Relaxed structures from a DFT study of Cu at the coincidence interface of Rh(111) with O-terminated α-quartz SiO2(0001)

They can include metastable forms and reference structures, such as a clean host or a free molecule. Learned potentials proposed many of the starting structures, and made any amorphous part.

A slab (CuO48Rh91Si20, net moment 5.9 μB), relaxed in r2SCAN with the first 25 atoms held:
160
Lattice="9.4058 2.3273 0 -6.7184 6.982 0 0 0 39.36" pbc="T T F"
Si 6.759 2.801 15.211
Si -1.368 5.138 15.159
Si 3.538 5.823 15.162
Si 2.086 1.313 15.308
O 3.373 4.377 15.846
O -1.417 3.805 16.044
O 6.399 4.162 15.973
O -1.533 6.417 16.189
O -4.511 6.906 16.183
O 1.36 2.375 16.344
O -0.164 8.589 16.314
O 3.611 6.901 16.414
Rh -2.983 6.443 17.659
Rh 3.714 4.147 17.835
Rh -0.254 1.803 17.93
Rh 5.121 1.808 17.916
Rh 1.062 4.144 17.946
Rh 6.403 4.155 17.924
Rh -0.327 6.392 17.92
Rh 5.032 6.444 17.935
Rh -5.687 6.505 17.917
Rh 1.053 8.769 17.938
Rh 2.431 1.874 18.037
Rh -1.655 4.065 17.965
Rh 2.333 6.461 17.959
O 3.43 2.639 6.526
O -3.481 4.51 6.539
O 0.156 0.964 6.569
O 3.591 1.043 6.649
O 0.449 5.6 6.605
Cu -4.902 7.118 6.612
O -4.509 5.382 7.041
O 0.373 7.057 7.297
O -1.832 2.635 7.618
Si -0.631 1.504 7.833
Si 4.046 2.053 7.917
Si -2.892 3.827 7.943
Si 1.12 5.832 8.064
O 2.705 5.787 8.259
O 5.475 2.529 8.4
O 8.055 2.607 8.678
O -2.145 5.019 8.756
O 0.495 2.14 8.857
O 5.261 5.644 8.865
O 3.117 1.808 9.165
O 0.431 5.194 9.366
Si 6.69 2.509 9.512
Si 3.777 5.779 9.488
Si 1.657 1.707 9.869
Si -1.063 4.921 9.947
O -5.184 7.172 10.349
O 3.472 4.485 10.413
O 3.477 7.059 10.423
O -0.181 8.124 10.355
O -1.123 3.452 10.583
O 6.639 3.703 10.599
O 1.707 2.675 11.147
O -1.426 5.992 11.093
Si -5.581 5.994 11.359
Si -2.02 2.488 11.504
Si 2.55 3.955 11.635
Si -0.888 7.413 11.633
O 1.489 5.05 12.149
O 4.564 1.251 12.22
O -3.17 3.358 12.189
O 2.593 8.81 12.291
O -4.392 5.629 12.371
O -1.036 1.887 12.624
O 0.199 7.2 12.812
O 3.497 3.553 12.879
Si -3.648 4.488 13.22
Si -0.273 0.69 13.385
Si 1.021 5.942 13.41
Si 4.323 2.291 13.451
O 5.791 2.724 13.926
O 1.156 1.15 13.984
O -2.467 5.251 13.995
O 2.317 6.372 14.249
O 4.857 6.042 14.29
O 0.071 5.142 14.428
O 3.548 1.66 14.723
O 8.264 2.582 14.667
Rh 5.075 3.372 20.043
Rh 7.77 3.383 20.049
Rh 1.03 5.69 20.044
Rh 1.056 1.027 20.119
Rh 3.757 1.039 20.054
Rh -3.013 3.373 20.061
Rh -0.314 3.373 20.116
Rh 2.404 3.378 20.121
Rh -4.314 5.701 20.068
Rh -1.672 5.694 20.063
Rh 3.728 5.689 20.124
Rh -0.295 8.009 20.128
Rh 2.404 8.038 20.059
Rh -1.64 2.572 22.282
Rh 1.047 2.577 22.288
Rh 3.737 2.572 22.257
Rh 6.423 2.576 22.284
Rh 9.104 2.571 22.256
Rh -2.986 4.914 22.257
Rh -0.307 4.898 22.29
Rh 2.388 4.91 22.281
Rh 5.078 4.903 22.27
Rh -4.327 7.227 22.267
Rh -1.629 7.23 22.292
Rh 1.042 7.224 22.274
Rh 3.733 7.228 22.295
Rh -0.297 1.798 24.47
Rh 2.397 1.796 24.481
Rh 5.076 1.796 24.478
Rh -1.642 4.125 24.481
Rh 1.047 4.129 24.473
Rh 3.735 4.121 24.461
Rh 6.412 4.126 24.476
Rh -5.67 6.456 24.469
Rh -2.983 6.454 24.47
Rh -0.3 6.453 24.484
Rh 2.391 6.456 24.473
Rh 5.078 6.462 24.481
Rh 1.044 8.783 24.474
Rh 1.046 1.032 26.67
Rh 3.729 1.026 26.681
Rh -2.984 3.349 26.673
Rh -0.296 3.35 26.674
Rh 2.387 3.355 26.669
Rh 5.077 3.352 26.669
Rh 7.769 3.354 26.668
Rh -4.33 5.679 26.676
Rh -1.637 5.682 26.684
Rh 1.046 5.684 26.671
Rh 3.734 5.679 26.681
Rh -0.296 8.012 26.696
Rh 2.397 8.013 26.665
Rh 9.111 2.587 28.849
Rh 2.391 4.889 28.842
Rh 5.078 4.898 28.842
Rh 3.737 7.234 28.844
Rh -1.638 2.59 28.852
Rh 1.077 2.563 28.886
Rh 3.707 2.555 28.885
Rh 6.413 2.581 28.86
Rh -2.987 4.914 28.852
Rh -0.299 4.906 28.851
Rh -1.66 7.239 28.883
Rh 1.045 7.234 28.852
Rh -4.332 7.264 28.89
Rh -0.305 1.813 30.978
Rh 5.064 1.891 31.026
Rh -1.637 4.141 31.018
Rh 1.064 4.119 30.98
Rh 3.748 4.143 30.983
Rh 6.438 4.139 31.011
Rh -5.706 6.441 30.98
Rh -3.085 6.408 31.026
Rh -0.189 6.391 31.034
Rh 5.062 6.442 31.008
Rh 2.406 6.455 31.009
Rh 1.038 8.796 31.02
Rh -1.639 7.216 32.829
